Relaxed structures from a DFT study of an adlayer of Cp on Si-terminated HfSi(210) (axes b < c < a)

They can include metastable forms and reference structures, such as a clean host or a free molecule. Learned potentials proposed many of the starting structures, and made any amorphous part.

A slab (C30H30Hf48Si48), relaxed in rev-vdW-DF2 with the first 40 atoms held:
156
Lattice="14.6273 0 0 -0.3528 14.6231 0 0 0 25" pbc="T T F"
Si 0.354 1.42 6
Si 6.852 2.216 6
Si 11.236 5.076 6
Si 3.107 5.872 6
Si 7.491 8.732 6
Si 13.99 9.527 6
Si 3.746 12.387 6
Si 10.244 13.183 6
Hf 12.425 0.544 6.156
Hf 2.293 3.295 6.156
Hf 8.68 4.2 6.156
Hf 13.176 6.951 6.156
Hf 4.935 7.856 6.156
Hf 9.431 10.607 6.156
Hf 1.19 11.512 6.156
Hf 5.686 14.262 6.156
Hf 9.094 0.878 6.669
Hf 13.59 3.629 6.669
Hf 5.349 4.534 6.669
Hf 9.845 7.285 6.669
Hf 1.604 8.19 6.669
Hf 6.1 10.94 6.669
Hf 12.486 11.846 6.669
Hf 2.355 14.596 6.669
Si 4.535 1.957 6.825
Si 11.034 2.753 6.825
Si 0.79 5.613 6.825
Si 7.289 6.409 6.825
Si 11.673 9.269 6.825
Si 3.543 10.065 6.825
Si 7.928 12.925 6.825
Si -0.201 13.721 6.825
Si 4.901 0.217 8.543
Si 9.285 3.077 8.543
Si 1.156 3.873 8.543
Si 5.54 6.732 8.543
Si 12.038 7.528 8.543
Si 1.795 10.388 8.543
Si 8.293 11.184 8.543
Si 12.677 14.044 8.543
Hf 11.235 4.952 8.726
Hf 13.863 9.525 8.733
Hf 0.334 1.315 8.754
Hf 6.755 2.187 8.766
Hf 3.002 5.848 8.752
Hf 7.465 8.629 8.769
Hf 3.722 12.288 8.771
Hf 10.143 13.154 8.773
Hf 11.686 1.631 9.182
Hf 3.392 2.576 9.165
Hf 7.936 5.28 9.203
Hf 14.274 6.23 9.212
Hf 4.178 8.932 9.197
Hf 10.535 9.884 9.217
Hf 0.451 12.597 9.186
Hf 6.785 13.555 9.186
Si 9.752 7.268 9.323
Si 1.582 8.095 9.322
Si 9.112 0.773 9.481
Si 13.488 3.648 9.473
Si 5.37 4.418 9.462
Si 5.976 10.954 9.475
Si 12.503 11.74 9.491
Si 2.245 14.606 9.477
Hf 4.838 0.24 11.178
Hf 9.323 3.013 11.195
Hf 1.111 3.903 11.169
Si 10.092 5.606 11.23
Hf 5.565 6.668 11.171
Hf 11.947 7.576 11.165
Hf 1.83 10.301 11.157
Hf 8.216 11.21 11.178
Hf 12.713 13.989 11.181
Si 13.844 1.981 11.32
Si -0.095 8.395 11.264
Si 7.412 1.109 11.375
Si 3.688 4.734 11.356
Si 6.339 9.28 11.375
Si 10.822 12.056 11.355
Si 2.614 12.911 11.379
Hf 2.25 6.956 11.571
Hf 8.61 7.92 11.581
Si 3.361 2.403 11.821
Si 11.548 1.621 11.86
Si 7.816 5.348 11.941
Si 14.348 6.086 11.939
Si 4.019 8.855 11.94
Si 0.283 12.53 11.862
Si 6.735 13.402 11.875
Si 10.467 9.744 11.984
Hf 1.399 0.57 12.241
Hf 5.988 3.316 12.229
Hf 12.279 4.316 12.215
Hf 13.146 10.495 12.305
Hf 4.797 11.503 12.299
Hf 9.396 14.242 12.253
H 14.535 2.594 14.135
H 10.198 5.959 14.104
H 13.601 0.046 14.192
C 11.05 5.3 14.247
H -0.043 8.283 14.175
H 9.047 11.812 14.234
H 11.511 12.913 14.191
C 0.012 0.358 14.284
C 0.49 1.699 14.287
H 10.114 3.264 14.302
C 11.001 3.887 14.339
C 13.978 9.173 14.328
C 9.274 12.873 14.319
C 10.578 13.445 14.319
H 7.046 1.302 14.438
H 4.42 1.616 14.433
C 6.538 2.258 14.441
C 5.137 2.425 14.431
C 4.855 3.818 14.431
H 3.874 4.286 14.424
C 12.402 5.699 14.379
H 12.782 6.711 14.396
H 11.868 8.39 14.376
C 12.564 9.221 14.419
C 10.8 0.211 14.521
C 1.882 1.674 14.508
C 12.327 3.417 14.547
C 7.136 3.546 14.469
H 8.193 3.774 14.54
C 6.09 4.512 14.459
H 6.215 5.59 14.502
H 5.692 9.35 14.519
H 3.041 9.829 14.467
C 5.218 10.328 14.51
C -0.158 10.493 14.473
C 3.822 10.583 14.476
H 0.89 10.78 14.478
C 3.632 11.984 14.481
H 2.675 12.488 14.452
C 4.907 12.606 14.543
C 8.344 13.931 14.515
C 0.778 14.132 14.498
C 2.289 0.322 14.617
C 9.426 0.522 14.622
H 11.614 0.914 14.614
H 2.508 2.552 14.6
C 13.197 4.537 14.561
C 12.179 10.568 14.627
C 5.89 11.575 14.557
H 6.962 11.698 14.643
H 0.748 13.056 14.617
H 5.09 13.676 14.597
H 7.272 13.829 14.634
H 12.624 2.395 14.741
H 14.267 4.535 14.745
C 13.356 11.362 14.657
H 9.014 1.503 14.826
H 11.162 10.907 14.791
H 2.939 14.588 14.827
H 13.401 12.423 14.874

A slab (C30H30Hf48Si48), relaxed in rev-vdW-DF2 with the first 40 atoms held:
156
Lattice="14.6273 0 0 -0.3528 14.6231 0 0 0 25" pbc="T T F"
Si 0.354 1.42 6
Si 6.852 2.216 6
Si 11.236 5.076 6
Si 3.107 5.872 6
Si 7.491 8.732 6
Si 13.99 9.527 6
Si 3.746 12.387 6
Si 10.244 13.183 6
Hf 12.425 0.544 6.156
Hf 2.293 3.295 6.156
Hf 8.68 4.2 6.156
Hf 13.176 6.951 6.156
Hf 4.935 7.856 6.156
Hf 9.431 10.607 6.156
Hf 1.19 11.512 6.156
Hf 5.686 14.262 6.156
Hf 9.094 0.878 6.669
Hf 13.59 3.629 6.669
Hf 5.349 4.534 6.669
Hf 9.845 7.285 6.669
Hf 1.604 8.19 6.669
Hf 6.1 10.94 6.669
Hf 12.486 11.846 6.669
Hf 2.355 14.596 6.669
Si 4.535 1.957 6.825
Si 11.034 2.753 6.825
Si 0.79 5.613 6.825
Si 7.289 6.409 6.825
Si 11.673 9.269 6.825
Si 3.543 10.065 6.825
Si 7.928 12.925 6.825
Si -0.201 13.721 6.825
Si 4.901 0.217 8.543
Si 9.285 3.077 8.543
Si 1.156 3.873 8.543
Si 5.54 6.732 8.543
Si 12.038 7.528 8.543
Si 1.795 10.388 8.543
Si 8.293 11.184 8.543
Si 12.677 14.044 8.543
Hf 11.234 4.952 8.726
Hf 13.863 9.524 8.732
Hf 0.333 1.315 8.755
Hf 6.755 2.187 8.767
Hf 3.003 5.848 8.752
Hf 7.465 8.629 8.77
Hf 3.722 12.288 8.771
Hf 10.143 13.155 8.773
Hf 11.685 1.63 9.183
Hf 3.392 2.576 9.166
Hf 7.936 5.28 9.204
Hf 14.274 6.229 9.211
Hf 4.178 8.932 9.198
Hf 10.535 9.883 9.217
Hf 0.452 12.597 9.184
Hf 6.785 13.556 9.186
Si 9.752 7.269 9.323
Si 1.583 8.094 9.321
Si 9.111 0.773 9.482
Si 13.487 3.648 9.472
Si 5.37 4.417 9.463
Si 5.977 10.954 9.476
Si 12.503 11.739 9.49
Si 2.244 14.606 9.477
Hf 4.836 0.241 11.178
Hf 9.323 3.014 11.196
Hf 1.109 3.902 11.168
Si 10.091 5.606 11.228
Hf 5.565 6.667 11.171
Hf 11.947 7.576 11.165
Hf 1.831 10.299 11.156
Hf 8.215 11.211 11.178
Hf 12.713 13.988 11.181
Si 13.843 1.981 11.32
Si -0.094 8.393 11.26
Si 7.409 1.112 11.383
Si 3.686 4.732 11.351
Si 6.339 9.28 11.377
Si 10.823 12.054 11.354
Si 2.612 12.91 11.377
Hf 2.251 6.956 11.57
Hf 8.609 7.919 11.582
Si 3.354 2.4 11.824
Si 11.548 1.621 11.863
Si 7.816 5.346 11.944
Si 14.35 6.085 11.939
Si 4.02 8.855 11.942
Si 0.28 12.523 11.857
Si 6.732 13.403 11.872
Si 10.466 9.744 11.984
Hf 1.392 0.562 12.24
Hf 5.981 3.321 12.237
Hf 12.28 4.319 12.213
Hf 9.396 14.24 12.25
Hf 13.147 10.489 12.305
Hf 4.796 11.505 12.3
H 14.484 2.547 14.138
H 10.251 6.036 14.1
C 11.079 5.346 14.243
H -0.009 8.287 14.161
H 8.975 11.815 14.226
H 11.465 12.84 14.192
H 13.237 14.612 14.174
C -0.005 0.316 14.274
C 0.455 1.662 14.289
H 10.062 3.35 14.274
C 10.975 3.934 14.321
C 13.998 9.165 14.321
C 9.229 12.87 14.312
C 10.549 13.4 14.319
H 4.442 1.599 14.442
C 5.136 2.429 14.44
C 4.809 3.813 14.419
H 3.813 4.249 14.394
C 12.443 5.692 14.391
H 12.863 6.687 14.421
H 11.9 8.35 14.353
C 12.583 9.191 14.405
H 2.654 12.472 14.439
C 10.815 0.169 14.52
H 7.084 1.374 14.492
C 1.847 1.655 14.516
C 6.543 2.311 14.472
C 12.281 3.413 14.538
C 7.096 3.619 14.491
C 6.019 4.548 14.453
H 6.107 5.63 14.482
H 5.71 9.373 14.534
H 3.052 9.818 14.47
C 5.223 10.345 14.519
C -0.159 10.491 14.479
C 3.824 10.582 14.477
H 0.885 10.792 14.489
C 3.616 11.98 14.475
C 4.883 12.619 14.538
C 8.331 13.957 14.506
C 0.771 14.103 14.49
C 2.271 0.307 14.619
C 9.451 0.525 14.615
H 11.653 0.842 14.617
H 2.466 2.538 14.615
H 8.145 3.881 14.574
C 13.191 4.5 14.568
C 12.177 10.53 14.625
C 5.878 11.601 14.562
H 0.75 13.027 14.604
H 5.054 13.692 14.586
H 7.256 13.888 14.617
H 12.537 2.381 14.728
C 13.341 11.341 14.666
H 6.947 11.74 14.656
H 9.07 1.52 14.815
H 14.259 4.459 14.761
H 11.154 10.85 14.79
H 2.924 14.584 14.833
H 13.371 12.401 14.892

A slab (C30H30Hf48Si48), relaxed in rev-vdW-DF2 with the first 40 atoms held:
156
Lattice="14.6273 0 0 -0.3528 14.6231 0 0 0 25" pbc="T T F"
Si 0.354 1.42 6
Si 6.852 2.216 6
Si 11.236 5.076 6
Si 3.107 5.872 6
Si 7.491 8.732 6
Si 13.99 9.527 6
Si 3.746 12.387 6
Si 10.244 13.183 6
Hf 12.425 0.544 6.156
Hf 2.293 3.295 6.156
Hf 8.68 4.2 6.156
Hf 13.176 6.951 6.156
Hf 4.935 7.856 6.156
Hf 9.431 10.607 6.156
Hf 1.19 11.512 6.156
Hf 5.686 14.262 6.156
Hf 9.094 0.878 6.669
Hf 13.59 3.629 6.669
Hf 5.349 4.534 6.669
Hf 9.845 7.285 6.669
Hf 1.604 8.19 6.669
Hf 6.1 10.94 6.669
Hf 12.486 11.846 6.669
Hf 2.355 14.596 6.669
Si 4.535 1.957 6.825
Si 11.034 2.753 6.825
Si 0.79 5.613 6.825
Si 7.289 6.409 6.825
Si 11.673 9.269 6.825
Si 3.543 10.065 6.825
Si 7.928 12.925 6.825
Si -0.201 13.721 6.825
Si 4.901 0.217 8.543
Si 9.285 3.077 8.543
Si 1.156 3.873 8.543
Si 5.54 6.732 8.543
Si 12.038 7.528 8.543
Si 1.795 10.388 8.543
Si 8.293 11.184 8.543
Si 12.677 14.044 8.543
Hf 11.234 4.949 8.721
Hf 10.123 13.171 8.737
Hf 0.335 1.316 8.77
Hf 6.752 2.193 8.764
Hf 3.008 5.841 8.758
Hf 7.471 8.63 8.765
Hf 13.884 9.508 8.77
Hf 3.714 12.29 8.773
Hf 11.688 1.633 9.177
Hf 3.396 2.583 9.194
Hf 7.934 5.283 9.205
Hf 14.275 6.229 9.159
Hf 4.196 8.937 9.163
Hf 10.529 9.883 9.234
Hf 0.44 12.592 9.218
Hf 6.787 13.556 9.177
Si 9.752 7.273 9.325
Si 12.468 11.751 9.338
Si 9.114 0.778 9.478
Si 13.486 3.638 9.476
Si 5.372 4.427 9.48
Si 1.616 8.069 9.46
Si 5.987 10.957 9.461
Si 2.242 14.61 9.494
Hf 4.847 0.256 11.181
Hf 9.32 3.019 11.192
Hf 1.097 3.89 11.176
Si 10.082 5.617 11.22
Hf 5.571 6.686 11.174
Hf 11.967 7.567 11.159
Hf 1.808 10.309 11.171
Hf 8.218 11.199 11.191
Hf 12.721 13.962 11.158
Si 7.44 1.099 11.35
Si 10.798 12.039 11.261
Si 13.84 1.966 11.357
Si 3.677 4.756 11.357
Si -0.068 8.378 11.368
Si 6.343 9.28 11.372
Si 2.622 12.924 11.377
Hf 8.625 7.938 11.586
Hf 13.149 10.614 11.593
Si 14.207 6.038 11.812
Si 4.023 8.887 11.832
Si 11.531 1.591 11.851
Si 3.368 2.425 11.876
Si 7.8 5.371 11.932
Si 6.775 13.417 11.862
Si 0.299 12.522 11.972
Si 10.554 9.738 12.056
Hf 6.029 3.289 12.239
Hf 2.195 6.91 12.244
Hf 4.845 11.537 12.24
Hf 1.386 0.577 12.302
Hf 12.213 4.259 12.251
Hf 9.445 14.174 12.266
H 9.694 3.687 14.094
H 10.436 6.281 14.062
H 11.092 12.069 14.131
H 13.804 1.785 14.24
H 8.143 1.994 14.241
C 10.706 4.061 14.219
C 11.093 5.431 14.226
H 5.682 0.898 14.274
C 5.909 1.961 14.334
C 7.212 2.536 14.337
H 2.533 11.151 14.348
H 8.429 11.961 14.346
C 10.437 12.924 14.28
H 12.214 0.011 14.425
C 0.103 1.243 14.375
H 3.215 4.799 14.38
H 0.573 5.151 14.36
C 2.71 5.755 14.416
C 1.31 5.94 14.403
C 4.626 10.333 14.438
C 3.606 11.323 14.381
C 4.245 12.595 14.425
C 9.025 12.868 14.378
H 3.758 13.562 14.411
H 13.717 13.724 14.419
C 10.84 14.271 14.421
C -0.113 14.461 14.449
C 1.393 1.822 14.491
H 1.613 2.886 14.503
C 4.975 3.021 14.498
C 11.859 3.287 14.521
C 7.076 3.934 14.506
C 12.475 5.497 14.509
C 3.325 7.032 14.488
H 4.394 7.22 14.546
C 1.047 7.334 14.45
H 0.073 7.815 14.455
C 2.289 8.009 14.508
H 4.494 9.262 14.491
C 5.882 10.986 14.499
C 5.638 12.38 14.515
C 10.027 0.438 14.613
C 2.334 0.762 14.626
H 3.904 2.911 14.611
C 5.699 4.241 14.581
H 7.881 4.656 14.595
H 13.054 6.409 14.607
H 2.404 9.08 14.604
H 6.845 10.486 14.568
H 6.383 13.153 14.611
C 1.263 14.161 14.599
C 8.554 14.194 14.594
H 11.889 2.218 14.682
C 12.956 4.172 14.68
H 5.288 5.232 14.735
H 1.675 13.166 14.719
H 3.399 0.871 14.793
H 10.001 1.498 14.833
H 7.536 14.514 14.781
H 13.955 3.874 14.978

A slab (C35H35Hf48Si48), relaxed in rev-vdW-DF2 with the first 40 atoms held:
166
Lattice="14.6273 0 0 -0.3528 14.6231 0 0 0 25" pbc="T T F"
Si 0.354 1.42 6
Si 6.852 2.216 6
Si 11.236 5.076 6
Si 3.107 5.872 6
Si 7.491 8.732 6
Si 13.99 9.527 6
Si 3.746 12.387 6
Si 10.244 13.183 6
Hf 12.425 0.544 6.156
Hf 2.293 3.295 6.156
Hf 8.68 4.2 6.156
Hf 13.176 6.951 6.156
Hf 4.935 7.856 6.156
Hf 9.431 10.607 6.156
Hf 1.19 11.512 6.156
Hf 5.686 14.262 6.156
Hf 9.094 0.878 6.669
Hf 13.59 3.629 6.669
Hf 5.349 4.534 6.669
Hf 9.845 7.285 6.669
Hf 1.604 8.19 6.669
Hf 6.1 10.94 6.669
Hf 12.486 11.846 6.669
Hf 2.355 14.596 6.669
Si 4.535 1.957 6.825
Si 11.034 2.753 6.825
Si 0.79 5.613 6.825
Si 7.289 6.409 6.825
Si 11.673 9.269 6.825
Si 3.543 10.065 6.825
Si 7.928 12.925 6.825
Si -0.201 13.721 6.825
Si 4.901 0.217 8.543
Si 9.285 3.077 8.543
Si 1.156 3.873 8.543
Si 5.54 6.732 8.543
Si 12.038 7.528 8.543
Si 1.795 10.388 8.543
Si 8.293 11.184 8.543
Si 12.677 14.044 8.543
Hf 6.73 2.207 8.727
Hf 7.462 8.629 8.749
Hf 0.318 1.322 8.766
Hf 11.21 4.977 8.758
Hf 3.01 5.844 8.764
Hf 13.894 9.496 8.762
Hf 3.718 12.29 8.756
Hf 10.146 13.157 8.762
Hf 11.673 1.625 9.21
Hf 3.399 2.585 9.18
Hf 7.941 5.285 9.172
Hf 14.277 6.242 9.175
Hf 4.193 8.94 9.186
Hf 10.532 9.889 9.166
Hf 0.456 12.594 9.17
Hf 6.783 13.542 9.204
Si 9.08 0.778 9.321
Si 13.467 3.651 9.475
Si 5.368 4.425 9.477
Si 9.722 7.3 9.47
Si 1.623 8.073 9.474
Si 5.983 10.966 9.465
Si 12.505 11.722 9.462
Si 2.237 14.618 9.473
Hf 9.329 2.981 11.15
Hf 4.827 0.24 11.193
Si 7.409 1.072 11.236
Hf 1.084 3.895 11.173
Hf 5.561 6.662 11.178
Hf 11.964 7.539 11.171
Hf 1.829 10.316 11.171
Hf 8.233 11.203 11.17
Hf 12.686 13.957 11.173
Si 13.819 1.966 11.319
Si 3.685 4.722 11.344
Si 10.074 5.604 11.317
Si 6.333 9.283 11.294
Si 2.591 12.927 11.32
Si -0.074 8.399 11.356
Si 10.814 12.02 11.367
Hf 9.404 14.264 11.574
Si 7.759 5.181 11.844
Si 14.226 6.069 11.841
Si 10.444 9.677 11.829
Si 0.287 12.513 11.849
Si 3.328 2.406 11.861
Si 4.035 8.916 11.873
Si 6.862 13.398 11.933
Si 11.522 1.558 11.979
Hf 2.241 6.886 12.248
Hf 8.468 7.839 12.247
Hf 13.07 10.547 12.249
Hf 4.817 11.59 12.242
Hf 1.353 0.561 12.254
Hf 5.99 3.163 12.267
Hf 12.265 4.243 12.287
H 13.703 1.823 14.033
H 6.165 9.065 14.004
H 5.409 0.633 14.075
H 7.986 1.434 14.119
H 9.781 3.897 14.11
H 10.883 6.388 14.061
H 3.47 13.755 14.104
C -0.008 1.294 14.239
C 5.756 1.652 14.221
H 3.542 4.748 14.196
H 6.4 6.411 14.204
C 7.079 8.536 14.223
H 2.383 11.28 14.205
C 7.117 2.069 14.271
C 10.82 4.153 14.279
H 0.866 4.874 14.303
C 11.393 5.46 14.268
C 2.961 5.649 14.328
C 7.2 7.134 14.313
H 12.614 8.194 14.309
C 3.439 11.526 14.299
C 4.009 12.833 14.268
H 13.53 13.831 14.262
C -0.261 14.516 14.338
C 1.28 1.854 14.425
H 1.533 2.909 14.439
C 1.55 5.711 14.37
C 8.359 9.11 14.421
C 12.8 9.264 14.36
H 0.416 9.424 14.432
C 14.073 9.9 14.441
H 8.592 10.172 14.429
H 10.74 10.155 14.447
C 11.813 10.286 14.422
C 4.943 2.781 14.512
C 3.47 6.965 14.462
C 1.18 7.071 14.521
H 4.516 7.246 14.511
C 4.496 10.61 14.547
C 12.468 11.538 14.522
C 5.397 12.714 14.5
C 2.187 0.78 14.636
H 3.867 2.784 14.633
C 11.854 3.232 14.587
C 7.133 3.449 14.573
C 12.765 5.333 14.571
C 8.557 6.828 14.575
H 0.174 7.454 14.62
C 2.363 7.849 14.575
C 9.279 8.048 14.639
C 13.862 11.291 14.554
H 11.966 12.499 14.602
H 6.113 13.525 14.582
C 1.097 14.193 14.584
H 11.722 2.164 14.735
C 5.796 3.896 14.711
H 8.011 4.061 14.726
H 13.466 6.148 14.679
H 2.411 8.92 14.742
H 4.386 9.546 14.716
C 5.706 11.347 14.651
H 0.015 12.024 14.682
C 13.058 3.966 14.756
H 8.965 5.845 14.76
H 1.51 13.209 14.767
H 3.235 0.869 14.894
H 10.325 8.152 14.903
H 6.687 10.953 14.884
H 5.483 4.886 15.022
H 14.013 3.564 15.071

A slab (C35H35Hf48Si48), relaxed in rev-vdW-DF2 with the first 40 atoms held:
166
Lattice="14.6273 0 0 -0.3528 14.6231 0 0 0 25" pbc="T T F"
Si 0.354 1.42 6
Si 6.852 2.216 6
Si 11.236 5.076 6
Si 3.107 5.872 6
Si 7.491 8.732 6
Si 13.99 9.527 6
Si 3.746 12.387 6
Si 10.244 13.183 6
Hf 12.425 0.544 6.156
Hf 2.293 3.295 6.156
Hf 8.68 4.2 6.156
Hf 13.176 6.951 6.156
Hf 4.935 7.856 6.156
Hf 9.431 10.607 6.156
Hf 1.19 11.512 6.156
Hf 5.686 14.262 6.156
Hf 9.094 0.878 6.669
Hf 13.59 3.629 6.669
Hf 5.349 4.534 6.669
Hf 9.845 7.285 6.669
Hf 1.604 8.19 6.669
Hf 6.1 10.94 6.669
Hf 12.486 11.846 6.669
Hf 2.355 14.596 6.669
Si 4.535 1.957 6.825
Si 11.034 2.753 6.825
Si 0.79 5.613 6.825
Si 7.289 6.409 6.825
Si 11.673 9.269 6.825
Si 3.543 10.065 6.825
Si 7.928 12.925 6.825
Si -0.201 13.721 6.825
Si 4.901 0.217 8.543
Si 9.285 3.077 8.543
Si 1.156 3.873 8.543
Si 5.54 6.732 8.543
Si 12.038 7.528 8.543
Si 1.795 10.388 8.543
Si 8.293 11.184 8.543
Si 12.677 14.044 8.543
Hf 6.731 2.208 8.73
Hf 7.466 8.63 8.745
Hf 0.318 1.324 8.763
Hf 11.211 4.976 8.763
Hf 3.007 5.847 8.762
Hf 13.897 9.497 8.764
Hf 3.718 12.289 8.754
Hf 10.143 13.159 8.76
Hf 11.674 1.625 9.207
Hf 3.397 2.587 9.176
Hf 7.939 5.286 9.18
Hf 14.28 6.24 9.193
Hf 4.198 8.941 9.172
Hf 10.528 9.891 9.152
Hf 0.452 12.593 9.174
Hf 6.784 13.541 9.219
Si 9.076 0.781 9.327
Si 2.591 -0.001 9.462
Si 13.466 3.65 9.484
Si 5.368 4.427 9.473
Si 9.727 7.301 9.465
Si 1.624 8.076 9.479
Si 5.981 10.965 9.467
Si 12.504 11.724 9.456
Hf 4.826 0.244 11.19
Hf 9.322 2.985 11.156
Hf 1.086 3.902 11.177
Hf 5.573 6.666 11.17
Hf 11.967 7.54 11.171
Hf 1.82 10.321 11.176
Hf 8.233 11.209 11.168
Hf 12.696 13.96 11.168
Si 7.402 1.07 11.256
Si 13.827 1.961 11.329
Si 3.688 4.742 11.337
Si 10.083 5.612 11.325
Si 6.337 9.276 11.295
Si 2.591 12.94 11.296
Si -0.078 8.392 11.365
Si 10.822 12.032 11.363
Hf 9.39 14.257 11.579
Si 4.031 8.882 11.841
Si 10.481 9.701 11.8
Si 3.369 2.432 11.851
Si 7.773 5.238 11.86
Si 14.199 6.055 11.879
Si 0.3 12.561 11.865
Si 11.522 1.535 11.961
Si 6.835 13.389 11.968
Hf 8.522 7.887 12.249
Hf 13.097 10.572 12.237
Hf 4.771 11.551 12.211
Hf 1.407 0.601 12.264
Hf 6.022 3.201 12.262
Hf 12.217 4.202 12.309
Hf 2.224 6.893 12.262
H 7.132 10.052 14.012
H 2.493 12.784 14.011
H 7.561 1.065 14.144
H 0.026 2.756 14.066
H 9.911 5.37 14.1
H 6.048 7.546 14.133
H 13.569 0.276 14.181
H 1.8 4.453 14.201
H 4.294 5.532 14.181
C 7.649 9.129 14.223
C 3.417 12.265 14.213
C -0.004 0.524 14.294
H 4.856 1.067 14.307
C 0.556 1.835 14.261
C 6.926 1.935 14.293
H 10.193 2.704 14.346
C 10.834 4.851 14.308
C 2.053 5.505 14.303
C 3.365 6.063 14.324
C 7.095 7.814 14.257
H 2.737 10.148 14.26
C 3.544 10.868 14.329
C 5.511 1.927 14.369
C 7.363 3.273 14.442
C 10.978 3.45 14.412
H 14.172 8.503 14.371
H 11.541 8.766 14.355
C 13.648 9.448 14.413
C 12.244 9.586 14.395
C 11.937 10.972 14.438
H 10.954 11.435 14.437
C 4.702 12.844 14.369
H 4.954 13.896 14.378
C 1.936 1.729 14.523
H 8.391 3.609 14.466
C 12.111 5.444 14.484
H 12.333 6.508 14.483
C 1.134 6.569 14.515
C 8.157 6.919 14.55
C 9.024 9.036 14.504
C 14.224 10.743 14.486
C 13.157 11.686 14.497
H 2.627 2.553 14.606
C 12.342 3.165 14.647
C 5.076 3.259 14.58
C 6.217 4.096 14.616
H 0.06 6.477 14.618
C 3.247 7.45 14.551
H 9.692 9.88 14.594
C 4.909 10.571 14.561
H 0.656 10.971 14.558
C 5.632 11.791 14.58
H 13.233 12.762 14.585
C 0.702 14.243 14.571
C 2.255 0.367 14.699
C 13.05 4.396 14.689
H 8.069 5.855 14.723
C 9.35 7.674 14.687
C 1.876 7.77 14.654
H 4.067 8.145 14.661
H 0.608 13.179 14.745
H 12.749 2.179 14.826
H 4.062 3.59 14.756
H 6.212 5.159 14.828
H 5.32 9.592 14.76
H 6.69 11.92 14.788
H 14.1 4.516 14.931
H 1.467 8.746 14.887
H 10.316 7.277 14.978
H 2.868 14.595 14.986
